Relaxed structures: Pm-3m SrTiO3(100) on F-43m AlAs(100)

2 cells of SrTiO3(100) on 2 of AlAs(100), with [01-1] along [001]; the film is strained by +2.7% and +2.7% in the plane and −1.3% along its normal. The learned potential PET-MAD placed the film on the substrate, for up to three pairs of terminations. DFT then relaxed up to 6 Å on each side of the interface, with the rest of the substrate held and the rest of the film rigid, and the same atoms of each slab alone.

The interface (14 Al, 14 As, 30 O, 10 Sr and 10 Ti atoms), relaxed in r2SCAN+rVV10:
78
Lattice="4.0073 4.0073 0 -4.0073 4.0073 0 0 0 50.4" pbc="T T F"
As -2.002 3.728 6.773
As 2.004 4.293 6.775
Al 2.007 2.007 6.951
Al -4.006 4.005 8.244
Al 0 4.005 8.245
As 0.015 2 9.694
As -0.015 6.009 9.694
Al -2.004 2.004 11.107
Al 2.004 2.004 11.107
As -2.004 4.007 12.524
As 2.004 4.007 12.524
Al 0 0 13.941
Al 0 4.007 13.941
As 0 2.004 15.357
As 0 6.011 15.357
Al -2.004 2.004 16.774
Al 2.004 2.004 16.774
As -2.004 4.007 18.191
As 2.004 4.007 18.191
Al 0.001 4.029 19.609
Al 0 7.984 19.6
As 0 1.991 20.97
As 0.001 6.015 21.066
Al -1.943 2.017 22.444
Al 1.944 2.013 22.44
As -1.982 4.023 23.84
As 2.029 4.014 23.829
Al 0.062 4.76 25.245
O 1.477 5.626 26.237
O -1.285 5.701 26.211
Ti -2.054 3.396 26.316
Ti 2.38 3.495 26.333
O -0.034 3.381 26.424
O -3.91 4.001 26.481
O 2.067 3.643 28.25
Sr 0.151 1.623 28.33
O -1.979 3.639 28.267
Sr 0.103 5.462 28.4
Ti -1.879 3.51 30.186
Ti 2.161 3.52 30.194
O 0.045 3.612 30.201
O -1.945 5.639 30.186
O 2.083 5.63 30.191
O 0.049 7.598 30.217
Sr 0.075 1.597 32.116
O -1.929 3.6 32.116
O 2.079 3.6 32.116
Sr 0.075 5.604 32.116
Ti -1.929 3.6 34.042
O 0.075 3.6 34.042
Ti 2.079 3.6 34.042
O -1.929 5.604 34.042
O 2.079 5.604 34.042
O 0.075 7.607 34.042
Sr 0.075 1.597 35.968
O -1.929 3.6 35.968
O 2.079 3.6 35.968
Sr 0.075 5.604 35.968
Ti -1.929 3.6 37.894
O 0.075 3.6 37.894
Ti 2.079 3.6 37.894
O -1.929 5.604 37.894
O 2.079 5.604 37.894
O 0.075 7.607 37.894
Sr 0.117 1.621 39.742
Sr 0.117 5.629 39.742
O -1.956 3.582 39.8
O 2.051 3.582 39.8
O 0.063 3.609 41.733
O -1.903 5.592 41.734
O 2.104 5.592 41.734
O 0.063 7.617 41.733
Ti -1.83 3.664 41.784
Ti 2.177 3.664 41.784
Sr 0.185 1.653 43.405
Sr 0.185 5.661 43.405
O -1.989 3.569 43.646
O 2.018 3.569 43.646

The strained slab of Pm-3m SrTiO3(100) alone (30 O, 10 Sr and 10 Ti atoms), relaxed in r2SCAN+rVV10:
50
Lattice="4.0073 4.0073 0 -4.0073 4.0073 0 0 0 30.72" pbc="T T F"
O 0.158 3.546 6.732
O -1.892 5.505 6.732
O 2.117 5.505 6.732
O 0.158 7.555 6.733
Ti -2.031 3.686 6.803
Ti 1.977 3.686 6.803
Sr 0.01 1.645 8.499
Sr 0.01 5.652 8.498
O -1.88 3.535 8.618
O 2.127 3.535 8.618
O 0.121 3.563 10.547
O -1.908 5.541 10.547
O 2.099 5.541 10.547
O 0.121 7.57 10.547
Ti -2.026 3.68 10.558
Ti 1.981 3.68 10.558
Sr 0.076 1.579 12.462
O -1.928 3.582 12.462
O 2.079 3.582 12.462
Sr 0.076 5.586 12.462
Ti -1.928 3.582 14.388
O 0.076 3.582 14.388
Ti 2.079 3.582 14.388
O -1.928 5.586 14.388
O 2.079 5.586 14.388
O 0.076 7.59 14.388
Sr 0.076 1.579 16.314
O -1.928 3.582 16.314
O 2.079 3.582 16.314
Sr 0.076 5.586 16.314
Ti -1.928 3.582 18.24
O 0.076 3.582 18.24
Ti 2.079 3.582 18.24
O -1.928 5.586 18.24
O 2.079 5.586 18.24
O 0.076 7.59 18.24
Sr 0.117 1.604 20.089
O -1.955 3.564 20.146
O 2.052 3.564 20.146
Sr 0.117 5.611 20.089
Ti -1.829 3.646 22.131
O 0.064 3.591 22.08
Ti 2.178 3.646 22.131
O -1.902 5.574 22.081
O 2.105 5.574 22.081
O 0.064 7.599 22.08
Sr 0.186 1.635 23.751
Sr 0.186 5.643 23.751
O -1.989 3.551 23.992
O 2.019 3.551 23.992

The interface (14 Al, 14 As, 30 O, 10 Sr and 10 Ti atoms), relaxed in r2SCAN+rVV10:
78
Lattice="4.0073 4.0073 0 -4.0073 4.0073 0 0 0 50.4" pbc="T T F"
As -2.002 3.728 6.667
As 2.004 4.293 6.669
Al 2.007 2.007 6.846
Al -4.006 4.005 8.139
Al 0 4.005 8.139
As 0.015 2 9.589
As -0.015 6.009 9.589
Al -2.004 2.004 11.002
Al 2.004 2.004 11.002
As -2.004 4.007 12.418
As 2.004 4.007 12.418
Al 0 0 13.835
Al 0 4.007 13.835
As 0 2.004 15.252
As 0 6.011 15.252
Al -2.004 2.004 16.669
Al 2.004 2.004 16.669
As -2.004 4.007 18.086
As 2.004 4.007 18.086
Al 0 0.012 19.502
Al 0 3.998 19.498
As 0 2.008 20.933
As 0 6.009 20.893
Al -1.977 5.994 22.33
Al 1.978 5.992 22.33
As -2.224 3.999 23.793
As 2.223 3.999 23.795
Al -0.001 3.767 24.56
O 0.004 3.518 26.309
Sr -2.005 5.645 26.593
Sr 1.968 5.651 26.595
O 0.003 7.227 26.581
O -0.005 1.489 28.277
Ti -0.044 7.597 28.318
O -1.965 3.519 28.385
O 1.986 3.503 28.392
Ti -0.035 3.587 28.42
O 0.012 5.427 28.469
O 0 3.405 30.302
Sr -2.025 5.524 30.344
Sr 1.988 5.528 30.346
O 0.012 7.485 30.329
O -0.004 1.473 32.227
O -2.007 3.476 32.227
Ti -0.004 3.476 32.227
O 2 3.476 32.227
O -0.004 5.48 32.227
Ti -0.004 7.484 32.227
O -0.004 3.476 34.153
Sr -2.007 5.48 34.153
Sr 2 5.48 34.153
O -0.004 7.484 34.153
O -0.004 1.473 36.079
O -2.007 3.476 36.079
Ti -0.004 3.476 36.079
O 2 3.476 36.079
O -0.004 5.48 36.079
Ti -0.004 7.484 36.079
O -0.004 3.476 38.005
Sr -2.007 5.48 38.005
Sr 2 5.48 38.005
O -0.004 7.484 38.005
O 0.021 1.514 39.916
Ti -0.105 3.389 39.904
O -1.957 3.492 39.92
O 2.051 3.492 39.92
O 0.021 5.521 39.916
Ti -0.105 7.397 39.904
O 0.046 3.479 41.846
O 0.047 7.487 41.846
Sr -2.091 5.497 41.967
Sr 1.916 5.497 41.967
O 0.027 1.406 43.749
O -1.928 3.445 43.732
O 2.079 3.445 43.732
Ti -0.113 3.576 43.662
O 0.027 5.413 43.749
Ti -0.113 7.583 43.662

The strained slab of Pm-3m SrTiO3(100) alone (30 O, 10 Sr and 10 Ti atoms), relaxed in r2SCAN+rVV10:
50
Lattice="4.0073 4.0073 0 -4.0073 4.0073 0 0 0 30.72" pbc="T T F"
O 0.077 3.485 6.717
O 0.004 7.568 6.718
Sr -2.099 5.412 6.963
Sr 1.951 5.37 6.963
Ti -0.075 3.393 8.585
O -1.992 3.455 8.613
O -0.016 5.49 8.612
Ti -0.072 7.398 8.585
O -0.011 1.486 8.659
O 2.018 3.46 8.658
O 0.007 3.507 10.564
Sr -2.032 5.446 10.628
Sr 1.975 5.446 10.628
O 0.028 7.492 10.563
O -0.002 1.471 12.474
O -2.005 3.474 12.474
Ti -0.002 3.474 12.474
O 2.002 3.474 12.474
O -0.002 5.478 12.474
Ti -0.002 7.482 12.474
O -0.002 3.474 14.4
Sr -2.005 5.478 14.4
Sr 2.002 5.478 14.4
O -0.002 7.482 14.4
O -0.002 1.471 16.326
O -2.005 3.474 16.326
Ti -0.002 3.474 16.326
O 2.002 3.474 16.326
O -0.002 5.478 16.326
Ti -0.002 7.482 16.326
O -0.002 3.474 18.252
Sr -2.005 5.478 18.252
Sr 2.002 5.478 18.252
O -0.002 7.482 18.252
O 0.023 1.512 20.163
Ti -0.103 3.388 20.151
O -1.954 3.49 20.167
O 2.053 3.49 20.167
O 0.023 5.519 20.163
Ti -0.103 7.395 20.151
O 0.049 3.478 22.093
O 0.049 7.485 22.093
Sr -2.089 5.495 22.214
Sr 1.919 5.495 22.214
Ti -0.111 3.574 23.909
Ti -0.111 7.581 23.909
O 0.029 1.404 23.996
O -1.926 3.443 23.979
O 2.081 3.443 23.979
O 0.029 5.411 23.996
